Tetragonal PbGaAlS4 from first principles

PbGaAlS4 was derived from SrGaAlS4 (P4/nbm; itself a constructed crystal) by replacing Sr by Pb.

We optimised the atoms and lattice with plane-wave HSE06, keeping the symmetry. For comparison we relaxed it with r2SCAN, r2SCAN+rVV10+SOC and the machine-learned potential PET-OMAD-S.

Computing times, on virtual CPUs of a shared AMD EPYC server
Method | k-points | One run
HSE06 | 4×4×5 | 66 s on 4 CPUs
r2SCAN | 4×4×5 | 57 s on 1 CPU
r2SCAN+rVV10+SOC | 4×4×5 | 55 s on 2 CPUs
CAM-B3LYP | 2×2×3 | 98 s on 1 CPU
PET-OMAD-S | n/a | under 1 s on 1 CPU
One run is the wall time to compute the 14-atom cell from scratch, at fixed geometry with those k-points, plus any analysis of its bands, orbitals and charges, which differs between methods. Semilocal runs correct the energies, forces and stresses of CAM-B3LYP for a coarse k-mesh, and a single run's time leaves them out.

The formation energy's elemental references include the S8 molecule.

The crystal is tetragonal, P4/nbm (No. 125, origin choice 1), with a = 7.437 Å, c = 5.964 Å. Its sites are Al 2c (0, 1/2, 0); S 8m (0.164, 0.336, 0.243); Ga 2d (0, 1/2, 1/2); Pb 2a (0, 0, 0). Ga has 4 S at 2.30 Å.

Band gap (eV): HSE06 gives 2.54, r2SCAN gives 2.16, r2SCAN+rVV10+SOC gives 1.85
Formation energy (eV/atom): HSE06 gives −0.910, r2SCAN gives −0.978, r2SCAN+rVV10+SOC gives −0.979, PET-OMAD-S gives −0.816
Volume per atom (Å³): HSE06 gives 23.56, r2SCAN gives 23.54, r2SCAN+rVV10+SOC gives 23.04, PET-OMAD-S gives 22.62
Bulk modulus (GPa): PET-OMAD-S gives 41
Harmonic-mean electron mass (m_e): r2SCAN gives 0.244, r2SCAN+rVV10+SOC gives 0.269
Harmonic-mean hole mass (m_e): r2SCAN gives 0.46, r2SCAN+rVV10+SOC gives 0.42

In HSE06 the gap is indirect. CAM-B3LYP typically makes a semiconductor's gap 2.5 eV too wide. The hybrid CAM-B3LYP in a DFT program disagrees on the band gap, giving 5.28 eV.

At 0 K, HSE06 finds no imaginary vibration at the zone centre, though the hybrid CAM-B3LYP in a DFT program finds a vibration that is very soft or unstable.